Relaxed point defects in BiLu3O6 (Ia-3)

Each is one defect in a periodic cell, named by the atoms that it adds and removes. Nearby atoms may have rearranged, and its site needn't be the most stable one. Unless it was free, the lattice is the bulk crystal's, which may come from another functional.

O in place of one Lu atom (Bi8Lu23O49, charge -3), loosely relaxed in r2SCAN:
80
Lattice="0 0 -10.5458 0 10.5458 0 10.5458 0 0" pbc="T T T"
Lu 2.661 4.939 -10.521
Lu 7.95 5.626 -10.486
Lu 2.653 10.255 -10.517
O 8.529 8.844 -10.345
Lu 5.314 2.67 -10.19
Lu 0.046 7.973 -10.16
O 3.733 1.288 -9.451
O 9.196 1.872 -9.469
O 1.531 6.459 -9.468
O 6.883 4.011 -9.41
O 1.09 3.73 -9.281
O 6.305 6.753 -9.35
O 4.294 9.06 -9.333
O 9.318 9.573 -9.248
O 6.484 1.036 -9.023
O 4.085 4.243 -9.027
O 1.47 9.3 -9.042
O 9.295 6.433 -8.897
Bi 2.7 7.886 -7.989
Lu 4.942 0.023 -7.899
Lu 0.332 5.298 -7.89
Lu 5.641 5.27 -7.908
Bi 7.898 8.053 -7.886
Bi 7.957 2.494 -7.836
Bi 2.608 2.631 -7.842
O 9.307 4.179 -6.844
O 1.358 1.234 -6.716
O 4.149 6.298 -6.696
O 6.461 9.531 -6.747
O 4.24 1.555 -6.49
O 1.14 6.882 -6.534
O 6.343 3.822 -6.431
O 1.554 4.109 -6.351
O 6.921 6.604 -6.424
O 3.714 9.277 -6.36
O 9.179 8.694 -6.301
O 8.907 1.359 -6.069
Lu 0.016 2.601 -5.61
Lu 5.302 7.916 -5.581
Lu 2.627 0.32 -5.286
Lu 7.939 4.983 -5.292
Lu 2.67 5.62 -5.269
Lu 7.949 10.203 -5.249
Lu 5.288 2.669 -4.936
Lu 0.001 7.897 -4.929
O 6.739 1.226 -4.151
O 3.747 4.065 -4.155
O 1.568 9.303 -4.159
O 9.477 3.769 -4.054
O 8.975 6.536 -4.1
O 1.085 1.575 -3.976
O 4.204 6.87 -3.97
O 6.401 8.957 -3.984
O 1.236 6.326 -3.761
O 3.979 1.115 -3.73
O 6.545 4.227 -3.709
O 9.355 9.489 -3.681
Lu 5.566 0.018 -2.662
Bi 7.936 2.638 -2.672
Lu 0.346 0.025 -2.613
Bi 2.639 2.647 -2.618
Lu 4.986 5.303 -2.611
Lu 10.233 5.272 -2.632
Bi 2.6 7.906 -2.586
Bi 7.99 7.978 -2.528
O 9.323 1.099 -1.573
O 3.938 9.472 -1.597
O 1.265 4.217 -1.532
O 6.577 6.381 -1.546
O 6.367 1.6 -1.255
O 4.235 3.744 -1.24
O 9.573 6.737 -1.204
O 1.063 9.038 -1.231
O 6.637 9.402 -1.186
O 1.549 1.274 -1.054
O 8.981 4.047 -1.131
O 3.759 6.517 -1.05
Lu 10.526 2.677 -0.312
Lu 5.305 7.926 -0.328
Lu 7.921 0.379 -0.012

O in place of one Lu atom (Bi8Lu23O49, charge -5), loosely relaxed in r2SCAN:
80
Lattice="0 0 -10.5458 0 10.5458 0 10.5458 0 0" pbc="T T T"
Lu 2.711 4.942 -10.52
Lu 7.955 5.575 -10.463
O 8.901 8.935 -10.503
Lu 2.605 10.221 -10.509
Lu 7.999 0.326 -10.447
Lu 0.098 7.828 -10.299
Lu 5.342 2.702 -10.19
O 3.65 1.265 -9.452
O 9.164 2.073 -9.55
O 6.861 4.038 -9.429
O 1.682 6.445 -9.375
O 6.353 6.805 -9.355
O 1.148 3.713 -9.308
O 4.186 9 -9.283
O 6.312 1.134 -9.061
O 1.276 9.292 -9.134
O 4.115 4.248 -9.028
O 9.412 6.348 -9.031
O 8.451 10.474 -8.324
Bi 8.059 8.404 -8.043
Bi 2.652 2.638 -7.852
Lu 0.319 5.242 -7.89
Lu 5.722 5.296 -7.9
Bi 2.556 7.959 -7.892
Lu 4.917 10.542 -7.895
Bi 8.006 2.106 -7.791
O 9.352 4.125 -6.818
O 4.083 6.36 -6.816
O 6.441 9.458 -6.763
O 1.383 1.235 -6.73
O 4.256 1.529 -6.484
O 1.07 6.809 -6.479
O 6.338 3.781 -6.437
O 6.885 6.538 -6.379
O 1.609 4.095 -6.347
O 9.208 8.67 -6.275
O 3.748 9.299 -6.285
O 8.966 1.349 -5.81
Lu 0.056 2.622 -5.583
Lu 5.374 7.873 -5.6
Lu 2.644 0.335 -5.279
Lu 7.947 4.962 -5.332
Lu 2.705 5.615 -5.294
Lu 7.946 10.14 -5.223
Lu 5.314 2.654 -4.945
Lu 10.51 7.858 -4.882
O 6.703 1.171 -4.175
O 3.743 4.021 -4.165
O 1.524 9.325 -4.222
O 9.529 3.76 -4.057
O 8.987 6.511 -4.067
O 4.291 6.758 -4.048
O 1.129 1.581 -3.945
O 6.402 8.94 -3.926
O 3.989 1.079 -3.697
O 6.57 4.177 -3.702
O 1.317 6.342 -3.729
O 9.345 9.47 -3.642
Bi 7.984 2.573 -2.699
Lu 10.261 5.24 -2.689
Bi 2.713 7.963 -2.701
Lu 0.361 0.002 -2.615
Lu 5.597 0.012 -2.617
Bi 2.687 2.626 -2.607
Lu 5.041 5.292 -2.63
Bi 8.057 8.034 -2.31
O 9.367 1.091 -1.558
O 1.298 4.217 -1.535
O 6.574 6.397 -1.525
O 3.962 9.51 -1.544
O 1.169 8.925 -1.353
O 6.399 1.634 -1.284
O 4.255 3.779 -1.25
O 9.61 6.65 -1.267
O 8.977 4.029 -1.211
O 1.542 1.229 -1.061
O 3.727 6.545 -1.119
O 6.607 9.42 -1.042
Lu 0.006 2.707 -0.367
Lu 5.273 7.906 -0.288

O in place of one Lu atom (Bi8Lu23O49, charge +2, atomic moments summing to 0.9 μB), loosely relaxed in r2SCAN:
80
Lattice="0 0 -10.5458 0 10.5458 0 10.5458 0 0" pbc="T T T"
Lu 7.926 0.362 -10.522
Lu 5.258 2.665 -10.233
Lu 10.54 7.955 -10.202
O 8.816 9.133 -9.645
O 3.774 1.227 -9.437
O 9.158 1.931 -9.389
O 1.16 3.734 -9.273
O 6.96 4.003 -9.346
O 1.698 6.531 -9.347
O 6.443 6.812 -9.337
O 4.145 8.833 -9.229
O 4.173 4.265 -9.134
O 9.353 6.377 -9.016
O 1.416 9.259 -8.974
O 6.538 1.219 -8.85
Bi 7.912 7.913 -8.075
Bi 2.625 7.921 -7.957
Lu 4.929 0.005 -7.912
Bi 7.898 2.638 -7.922
Lu 0.347 5.248 -7.936
Lu 5.633 5.292 -7.95
Bi 2.664 2.674 -7.797
O 9.205 4.114 -7.007
O 3.946 6.483 -7.009
O 1.385 1.31 -6.807
O 6.473 9.429 -6.841
O 6.432 3.6 -6.631
O 1.201 6.971 -6.623
O 10.464 9.639 -6.568
O 4.231 1.417 -6.464
O 3.564 9.212 -6.498
O 9.301 8.922 -6.434
O 8.622 1.488 -6.316
O 1.428 4.133 -6.338
O 6.704 6.449 -6.339
Lu 10.504 2.558 -5.69
Lu 5.287 7.921 -5.615
Lu 2.561 0.317 -5.288
Lu 7.934 4.957 -5.276
Lu 2.653 5.625 -5.291
Lu 7.795 10.29 -5.267
Lu 5.276 2.588 -4.952
Lu 0.097 7.961 -4.919
O 3.784 4.061 -4.306
O 9.002 6.565 -4.23
O 6.732 1.204 -4.109
O 0.997 1.497 -4.08
O 9.478 3.761 -4.115
O 4.158 6.839 -4.069
O 1.629 9.289 -4.065
O 6.334 9.011 -4.034
O 6.552 4.155 -3.78
O 1.242 6.36 -3.826
O 9.313 9.527 -3.803
O 3.959 1.115 -3.698
Bi 7.958 2.614 -2.665
Bi 2.576 2.677 -2.712
Lu 4.977 5.263 -2.694
Lu 10.234 5.281 -2.697
Lu 0.316 0.022 -2.62
Lu 5.556 0.021 -2.593
Bi 2.621 7.89 -2.576
Bi 7.942 7.963 -2.645
O 6.562 6.354 -1.581
O 9.344 1.08 -1.464
O 1.22 4.251 -1.514
O 3.989 9.427 -1.493
O 4.175 3.676 -1.331
O 9.514 6.808 -1.257
O 6.4 1.567 -1.205
O 9 4.038 -1.181
O 1.068 9.055 -1.197
O 1.589 1.304 -1.115
O 3.808 6.463 -1.104
O 6.756 9.345 -1.099
Lu 5.293 7.879 -0.361
Lu 0.017 2.702 -0.315
Lu 7.994 5.59 -0.072
Lu 2.705 4.937 -0.026
Lu 2.606 10.256 -0.005

O in place of one Lu atom (Bi8Lu23O49, charge -2, atomic moments summing to 0.9 μB), loosely relaxed in r2SCAN:
80
Lattice="0 0 -10.5458 0 10.5458 0 10.5458 0 0" pbc="T T T"
Lu 5.322 2.656 -10.221
Lu 0.023 7.977 -10.245
O 8.853 9.156 -9.871
O 9.255 1.786 -9.464
O 6.814 4.057 -9.47
O 1.562 6.477 -9.457
O 3.684 1.307 -9.438
O 1.142 3.696 -9.289
O 6.366 6.845 -9.339
O 4.239 9.052 -9.331
O 1.354 9.348 -9.134
O 6.478 1.073 -9.047
O 4.028 4.163 -8.978
O 9.296 6.402 -8.986
Bi 7.895 8.046 -8.115
Bi 2.596 7.978 -7.97
Lu 4.945 0.029 -7.919
Bi 7.981 2.52 -7.871
Bi 2.618 2.643 -7.902
Lu 0.338 5.311 -7.932
Lu 5.636 5.286 -7.902
O 9.335 4.206 -6.858
O 1.378 1.278 -6.794
O 4.069 6.362 -6.824
O 6.503 9.554 -6.839
O 4.201 1.628 -6.562
O 6.344 3.79 -6.489
O 1.099 6.833 -6.53
O 9.685 9.283 -6.539
O 1.629 4.087 -6.448
O 6.82 6.523 -6.444
O 3.746 9.342 -6.38
O 8.875 1.457 -6.1
O 8.789 8.156 -6.018
Lu 5.335 7.932 -5.652
Lu 0.016 2.643 -5.637
Lu 2.635 0.35 -5.307
Lu 7.936 5 -5.321
Lu 2.698 5.631 -5.309
Lu 7.98 10.216 -5.311
Lu 5.307 2.671 -4.965
Lu 0.049 7.885 -4.918
O 6.776 1.225 -4.187
O 3.747 4.054 -4.195
O 1.597 9.329 -4.197
O 9.519 3.756 -4.052
O 9.006 6.466 -4.068
O 4.244 6.836 -4.056
O 1.11 1.582 -4.033
O 6.38 8.993 -4.038
O 4.012 1.113 -3.766
O 1.278 6.348 -3.756
O 6.543 4.22 -3.747
O 9.354 9.481 -3.689
Lu 0.356 0.028 -2.661
Lu 5.605 0.018 -2.675
Bi 7.948 2.636 -2.711
Bi 2.662 7.941 -2.655
Bi 2.655 2.652 -2.647
Lu 4.987 5.301 -2.65
Lu 10.246 5.275 -2.636
Bi 7.968 7.955 -2.62
O 9.34 1.116 -1.608
O 4 9.491 -1.581
O 1.286 4.212 -1.526
O 6.541 6.377 -1.549
O 6.358 1.604 -1.292
O 1.103 9.014 -1.313
O 4.223 3.76 -1.243
O 9.515 6.79 -1.243
O 6.737 9.376 -1.157
O 1.558 1.269 -1.101
O 9.012 4.048 -1.135
O 3.756 6.533 -1.082
Lu 5.295 7.955 -0.357
Lu 10.534 2.649 -0.336
Lu 7.942 0.382 -0.029
Lu 2.673 4.96 -0.005
Lu 7.937 5.601 -0.016
Lu 2.627 10.252 -0.01

O in place of one Bi atom (Bi7Lu24O49, charge -1), loosely relaxed in r2SCAN:
80
Lattice="0 0 -10.5458 0 10.5458 0 10.5458 0 0" pbc="T T T"
Lu 2.6 4.867 -10.492
Lu 7.892 5.56 -10.536
Lu 5.197 2.589 -10.168
Lu 10.49 7.87 -10.248
O 3.844 1.067 -9.57
O 0.894 3.922 -9.494
O 6.802 4.018 -9.489
O 8.972 9.196 -9.465
O 9.622 1.331 -9.436
O 1.68 6.619 -9.381
O 6.383 6.838 -9.315
O 4.023 8.826 -9.288
O 4.1 4.265 -9.239
O 9.351 6.325 -9.058
O 6.591 1.073 -8.973
O 1.278 9.341 -8.906
Lu 4.923 0.051 -7.956
Bi 8.038 2.685 -8.036
Bi 2.594 7.952 -7.96
Lu 0.371 5.201 -7.903
Bi 7.884 7.796 -7.904
Lu 5.46 5.083 -7.825
Lu 10.222 10.532 -7.839
O 3.955 6.657 -7.112
O 6.458 9.372 -6.868
O 9.302 4.239 -6.844
O 1.113 0.979 -6.647
O 6.669 3.492 -6.583
O 1.219 6.997 -6.626
O 9.415 8.997 -6.487
O 3.511 9.244 -6.523
O 8.917 1.241 -6.433
O 4.37 1.229 -6.336
O 1.336 4.158 -6.264
O 6.701 6.448 -6.311
O 4.301 4.331 -6.241
Lu 0.024 2.654 -5.656
Lu 5.245 7.91 -5.662
Lu 2.746 5.461 -5.454
Lu 2.632 0.387 -5.36
Lu 7.891 4.89 -5.307
Lu 7.825 10.245 -5.319
Lu 5.156 2.784 -5.135
Lu 0.002 7.932 -4.976
O 9.022 6.488 -4.25
O 1.528 9.351 -4.196
O 6.802 1.224 -4.117
O 9.397 3.674 -4.05
O 4.177 6.773 -4.077
O 6.264 9.018 -4.064
O 1.185 1.683 -3.941
O 3.451 3.966 -3.902
O 6.416 4.208 -3.78
O 1.232 6.39 -3.755
O 9.262 9.435 -3.749
O 3.92 1.214 -3.545
Bi 7.81 2.628 -2.656
Lu 10.207 5.241 -2.73
Bi 2.61 7.853 -2.713
Bi 7.857 7.862 -2.698
Lu 0.292 10.52 -2.679
Lu 5.572 0.011 -2.603
Bi 2.605 2.597 -2.609
Lu 4.876 5.244 -2.645
O 1.283 4.024 -1.738
O 9.274 1.077 -1.631
O 6.465 6.299 -1.545
O 4.031 9.421 -1.503
O 4.03 3.519 -1.302
O 9.454 6.826 -1.318
O 1.647 1.277 -1.212
O 6.35 1.498 -1.201
O 1.024 9.056 -1.233
O 9.056 4.052 -1.099
O 3.671 6.44 -1.144
O 6.81 9.245 -1.111
Lu 10.526 2.625 -0.35
Lu 5.249 7.814 -0.339
Lu 7.932 0.278 -0.009
Lu 2.654 10.207 -0.02

O in place of one Bi atom (Bi7Lu24O49, charge -3), loosely relaxed in r2SCAN:
80
Lattice="0 0 -10.5458 0 10.5458 0 10.5458 0 0" pbc="T T T"
Lu 2.55 4.912 -10.485
Lu 7.892 5.569 -10.528
Lu 2.684 10.22 -10.542
Lu 10.527 7.897 -10.267
Lu 5.179 2.618 -10.145
O 3.822 1.122 -9.536
O 0.914 3.845 -9.482
O 6.797 4.032 -9.475
O 1.574 6.587 -9.468
O 8.889 9.186 -9.478
O 9.539 1.371 -9.439
O 4.101 4.331 -9.269
O 6.409 6.856 -9.322
O 4.111 8.923 -9.313
O 1.119 9.551 -9.204
O 9.339 6.312 -9.055
O 6.571 1.089 -8.969
Bi 8.02 2.696 -8.02
Lu 4.931 0.03 -7.936
Lu 0.384 5.189 -7.905
Bi 7.909 7.785 -7.908
Bi 2.529 8.032 -7.853
Lu 10.232 10.53 -7.904
Lu 5.414 5.119 -7.781
O 3.99 6.664 -7.046
O 6.517 9.385 -6.871
O 9.314 4.224 -6.83
O 1.119 0.925 -6.657
O 6.666 3.513 -6.545
O 1.092 6.794 -6.503
O 9.466 9.005 -6.501
O 8.914 1.249 -6.434
O 4.366 1.301 -6.371
O 1.37 4.064 -6.288
O 4.239 4.247 -6.288
O 6.743 6.416 -6.313
O 3.701 9.295 -6.304
Lu 0.037 2.616 -5.665
Lu 5.251 7.896 -5.655
Lu 2.742 5.443 -5.474
Lu 2.676 0.394 -5.363
Lu 7.907 4.881 -5.301
Lu 7.858 10.236 -5.332
Lu 5.146 2.796 -5.131
Lu 0.015 7.884 -4.98
O 9.013 6.475 -4.22
O 1.505 9.356 -4.239
O 6.82 1.22 -4.128
O 4.233 6.705 -4.091
O 6.297 9.017 -4.051
O 9.418 3.659 -4.042
O 1.186 1.681 -3.937
O 3.453 3.971 -3.891
O 6.431 4.203 -3.753
O 1.234 6.39 -3.677
O 9.249 9.435 -3.748
O 3.932 1.22 -3.55
Bi 7.819 2.617 -2.661
Lu 10.205 5.241 -2.71
Bi 2.641 7.888 -2.747
Bi 7.853 7.867 -2.686
Lu 0.297 10.495 -2.71
Lu 5.586 0.011 -2.614
Bi 2.606 2.599 -2.609
Lu 4.876 5.245 -2.622
O 1.273 4.013 -1.73
O 9.275 1.041 -1.628
O 6.467 6.299 -1.541
O 4.047 9.437 -1.544
O 1.058 8.974 -1.361
O 4.02 3.515 -1.294
O 9.44 6.81 -1.312
O 1.643 1.263 -1.229
O 6.331 1.52 -1.201
O 3.662 6.468 -1.156
O 9.051 4.035 -1.087
O 6.793 9.263 -1.121
Lu 10.524 2.605 -0.347
Lu 5.231 7.849 -0.311
Lu 7.899 0.283 0.001

O in place of one Bi atom (Bi7Lu24O49, charge -5), relaxed in r2SCAN:
80
Lattice="0 0 -10.5458 0 10.5458 0 10.5458 0 0" pbc="T T T"
Lu 2.633 4.886 -10.495
Lu 0.019 7.899 -10.283
Lu 5.181 2.656 -10.21
O 3.836 1.143 -9.577
O 6.871 4.031 -9.546
O 1.574 6.545 -9.504
O 8.98 9.262 -9.525
O 9.468 1.492 -9.383
O 0.968 3.802 -9.444
O 6.388 6.818 -9.336
O 4.173 8.906 -9.301
O 4.131 4.278 -9.129
O 9.32 6.36 -9.074
O 1.213 9.462 -9.069
O 6.583 1.083 -8.972
Lu 4.912 0.063 -7.974
Bi 7.984 2.64 -7.962
Lu 0.408 5.19 -7.98
Lu 5.572 5.241 -7.972
Lu 10.271 0.052 -7.907
Bi 2.63 7.88 -7.893
Bi 7.933 7.895 -7.949
O 4.035 6.367 -6.878
O 6.521 9.44 -6.879
O 1.179 1.013 -6.761
O 9.354 4.216 -6.835
O 1.632 4.074 -6.661
O 6.401 3.71 -6.579
O 4.327 1.429 -6.491
O 1.059 6.816 -6.506
O 9.46 9.029 -6.546
O 8.933 1.249 -6.433
O 6.821 6.516 -6.376
O 3.727 9.269 -6.39
Lu 0.241 2.763 -5.641
Lu 5.25 7.882 -5.65
Lu 2.668 0.37 -5.394
Lu 7.912 4.909 -5.334
Lu 2.479 5.411 -5.269
Lu 7.892 10.235 -5.328
Lu 5.284 2.581 -5.03
Lu 0.021 7.935 -4.979
O 3.884 4.017 -4.26
O 9.071 6.441 -4.289
O 1.555 9.321 -4.269
O 6.858 1.249 -4.177
O 1.09 1.41 -4.055
O 9.224 3.557 -4.104
O 1.208 4.052 -4.129
O 4.208 6.791 -4.076
O 6.314 9.024 -4.09
O 4.055 1.069 -3.767
O 6.53 4.253 -3.764
O 9.267 9.428 -3.757
O 1.242 6.597 -3.655
Lu 10.356 5.11 -2.852
Bi 2.505 2.761 -2.828
Lu 5.576 0.015 -2.659
Lu 4.932 5.249 -2.673
Bi 7.91 7.82 -2.703
Bi 2.688 7.975 -2.74
Lu 0.315 10.533 -2.671
Bi 7.834 2.692 -2.626
O 9.24 1.058 -1.629
O 6.507 6.317 -1.554
O 1.27 4.18 -1.501
O 4.096 9.502 -1.483
O 4.206 3.732 -1.299
O 9.45 6.853 -1.328
O 1.102 8.963 -1.316
O 6.293 1.447 -1.193
O 9.068 4.059 -1.174
O 1.487 1.202 -1.134
O 3.702 6.527 -1.134
O 6.877 9.218 -1.141
Lu 0.04 2.648 -0.348
Lu 5.25 7.883 -0.348
Lu 7.959 5.583 -0.06
Lu 7.893 0.307 -0.04
Lu 2.645 10.268 -0.01

O in place of one Bi atom (Bi7Lu24O49, charge -2, atomic moments summing to 0.9 μB), loosely relaxed in r2SCAN:
80
Lattice="0 0 -10.5458 0 10.5458 0 10.5458 0 0" pbc="T T T"
Lu 7.916 0.279 -10.544
Lu 2.57 4.885 -10.484
Lu 7.889 5.57 -10.536
Lu 10.501 7.882 -10.256
Lu 5.185 2.601 -10.149
O 3.826 1.092 -9.541
O 9.599 1.307 -9.467
O 0.903 3.868 -9.48
O 6.78 4.04 -9.479
O 8.92 9.177 -9.451
O 1.613 6.59 -9.434
O 6.41 6.862 -9.304
O 4.074 8.878 -9.311
O 4.087 4.289 -9.246
O 9.354 6.311 -9.071
O 1.198 9.438 -9.056
O 6.586 1.098 -8.964
Lu 4.929 0.036 -7.951
Bi 8.05 2.709 -8.043
Lu 0.385 5.193 -7.908
Bi 7.91 7.774 -7.891
Bi 2.563 7.983 -7.926
Lu 10.226 10.529 -7.873
Lu 5.439 5.103 -7.81
O 3.992 6.661 -7.083
O 6.497 9.364 -6.884
O 9.311 4.243 -6.828
O 1.11 0.969 -6.651
O 6.686 3.473 -6.582
O 1.155 6.894 -6.557
O 8.903 1.262 -6.45
O 9.448 9.02 -6.474
O 3.603 9.269 -6.422
O 4.39 1.245 -6.338
O 1.351 4.12 -6.27
O 4.291 4.289 -6.252
O 6.711 6.417 -6.307
Lu 0.027 2.642 -5.655
Lu 5.246 7.907 -5.671
Lu 2.755 5.452 -5.463
Lu 2.649 0.39 -5.372
Lu 7.894 4.879 -5.302
Lu 7.843 10.245 -5.331
Lu 5.162 2.783 -5.128
Lu 0.011 7.911 -4.971
O 9.032 6.465 -4.241
O 1.509 9.364 -4.211
O 6.825 1.241 -4.114
O 4.196 6.744 -4.09
O 6.271 9.04 -4.079
O 9.392 3.658 -4.03
O 1.191 1.686 -3.939
O 3.44 3.977 -3.883
O 6.407 4.211 -3.78
O 1.243 6.394 -3.713
O 9.243 9.422 -3.733
O 3.928 1.224 -3.547
Lu 10.207 5.242 -2.713
Bi 2.625 7.872 -2.73
Bi 7.844 7.858 -2.711
Lu 0.292 10.511 -2.691
Lu 5.584 0.013 -2.61
Bi 2.605 2.595 -2.609
Bi 7.801 2.633 -2.64
Lu 4.869 5.246 -2.632
O 1.278 4.011 -1.733
O 9.263 1.08 -1.647
O 6.45 6.292 -1.531
O 4.055 9.432 -1.519
O 4.02 3.51 -1.297
O 9.424 6.836 -1.329
O 1.042 9.026 -1.288
O 1.641 1.269 -1.228
O 6.339 1.492 -1.187
O 3.66 6.456 -1.153
O 9.064 4.064 -1.084
O 6.821 9.243 -1.133
Lu 10.516 2.615 -0.347
Lu 5.245 7.835 -0.327
Lu 2.669 10.212 -0.018

O in place of one Bi atom (Bi7Lu24O49, charge -4, atomic moments summing to 0.9 μB), relaxed in r2SCAN:
80
Lattice="0 0 -10.5458 0 10.5458 0 10.5458 0 0" pbc="T T T"
Lu 2.559 4.915 -10.486
Lu 7.888 5.575 -10.524
Lu 10.526 7.887 -10.261
Lu 5.176 2.645 -10.146
O 3.822 1.123 -9.573
O 6.793 4.044 -9.462
O 1.571 6.582 -9.457
O 8.883 9.183 -9.489
O 9.521 1.366 -9.441
O 0.925 3.831 -9.447
O 6.402 6.867 -9.323
O 4.109 8.921 -9.31
O 4.078 4.318 -9.222
O 1.113 9.526 -9.195
O 6.574 1.093 -8.971
O 9.34 6.305 -9.044
Lu 4.926 0.04 -7.957
Bi 8.023 2.698 -8.018
Lu 0.394 5.182 -7.888
Bi 7.908 7.787 -7.909
Bi 2.534 8.028 -7.852
Lu 10.227 10.529 -7.917
Lu 5.419 5.114 -7.777
O 4.002 6.665 -7.04
O 6.521 9.395 -6.883
O 9.315 4.222 -6.832
O 1.125 0.934 -6.705
O 6.671 3.513 -6.54
O 1.101 6.795 -6.498
O 9.474 9 -6.508
O 8.916 1.242 -6.441
O 4.339 1.33 -6.431
O 1.366 4.065 -6.255
O 4.238 4.239 -6.306
O 6.752 6.421 -6.312
O 3.714 9.303 -6.317
Lu 0.044 2.593 -5.651
Lu 5.255 7.903 -5.66
Lu 2.765 5.43 -5.456
Lu 2.671 0.394 -5.377
Lu 7.916 4.881 -5.296
Lu 7.871 10.226 -5.334
Lu 5.132 2.785 -5.133
Lu 0.02 7.878 -4.974
O 9.016 6.476 -4.22
O 1.508 9.343 -4.244
O 6.851 1.219 -4.144
O 4.236 6.733 -4.1
O 6.314 9.015 -4.063
O 1.13 1.607 -3.97
O 9.422 3.661 -4.031
O 3.503 3.997 -3.893
O 6.437 4.216 -3.767
O 9.252 9.428 -3.752
O 3.999 1.155 -3.671
O 1.233 6.392 -3.674
Bi 7.81 2.625 -2.655
Lu 10.217 5.233 -2.684
Bi 2.64 7.894 -2.75
Bi 7.859 7.863 -2.686
Lu 0.292 10.51 -2.694
Lu 5.582 0.017 -2.648
Bi 2.643 2.569 -2.573
Lu 4.884 5.247 -2.621
O 1.253 4.069 -1.666
O 9.231 1.043 -1.643
O 6.475 6.313 -1.532
O 4.041 9.461 -1.548
O 1.053 8.927 -1.364
O 4.124 3.628 -1.26
O 9.431 6.803 -1.3
O 6.314 1.516 -1.212
O 1.497 1.183 -1.132
O 9.022 4.034 -1.08
O 3.665 6.495 -1.144
O 6.796 9.259 -1.126
Lu 10.527 2.614 -0.332
Lu 5.227 7.868 -0.319
Lu 7.884 0.286 -0.012
Lu 2.655 10.221 -0.007

Lu in place of one O atom (Bi8Lu25O47, charge +1), loosely relaxed in r2SCAN:
80
Lattice="0 0 -10.5458 0 10.5458 0 10.5458 0 0" pbc="T T T"
Lu 7.881 0.321 -10.518
Lu 5.364 2.747 -10.519
Lu 2.649 4.97 -10.499
Lu 2.61 10.235 -10.542
Lu 0.018 7.888 -10.215
O 3.911 1.276 -9.53
O 6.766 4.1 -9.543
O 1.605 6.56 -9.41
O 8.945 9.269 -9.429
O 9.313 1.575 -9.318
O 1.015 3.851 -9.345
O 6.451 6.96 -9.321
O 4.123 8.927 -9.343
O 4.103 4.256 -9.007
O 9.365 6.298 -9.048
O 1.192 9.411 -9.013
O 6.388 1.274 -8.809
Bi 2.014 2.042 -8.29
Lu 10.196 0.007 -7.951
Lu 5.618 5.506 -7.976
Bi 8.008 2.724 -7.933
Bi 2.545 7.916 -7.862
Lu 5.045 10.23 -7.929
Lu 4.716 2.58 -7.798
Lu 0.349 5.248 -7.845
Bi 8.073 7.83 -7.847
O 6.617 9.332 -6.85
O 4.014 6.401 -6.839
O 9.269 4.263 -6.747
O 1.092 0.869 -6.559
O 6.081 3.684 -6.574
O 1.068 6.823 -6.493
O 9.517 9.047 -6.497
O 8.925 1.314 -6.424
O 1.451 4.004 -6.306
O 6.783 6.447 -6.324
O 3.834 9.336 -6.316
Lu 0.008 2.63 -5.541
Lu 5.29 7.876 -5.547
Lu 2.62 5.531 -5.305
Lu 7.931 10.242 -5.298
Lu 2.677 0.303 -5.237
Lu 7.933 4.992 -5.199
Lu 0.029 7.937 -4.929
Lu 5.325 2.635 -4.731
O 3.772 4.068 -4.17
O 8.999 6.55 -4.181
O 1.596 9.302 -4.155
O 6.873 1.215 -4.135
O 1.062 1.56 -3.961
O 9.491 3.754 -4.002
O 4.17 6.844 -4.024
O 6.402 8.988 -4.034
O 9.328 9.5 -3.753
O 4.065 1.112 -3.72
O 6.564 4.166 -3.675
O 1.254 6.339 -3.746
Bi 2.572 2.674 -2.662
Lu 4.954 5.334 -2.657
Lu 5.616 10.505 -2.652
Bi 8.046 2.596 -2.641
Lu 10.266 5.281 -2.62
Bi 2.625 7.883 -2.61
Bi 7.962 7.954 -2.617
Lu 0.341 10.53 -2.618
O 6.545 6.394 -1.576
O 4.021 9.467 -1.562
O 9.32 1.009 -1.471
O 1.252 4.188 -1.52
O 6.433 1.511 -1.272
O 4.164 3.797 -1.305
O 9.505 6.816 -1.258
O 1.091 9.01 -1.216
O 1.582 1.256 -1.132
O 9.017 4.008 -1.078
O 3.757 6.506 -1.074
O 6.801 9.33 -1.075
Lu 5.277 7.918 -0.361
Lu 0.025 2.605 -0.294
Lu 7.949 5.618 -0.037
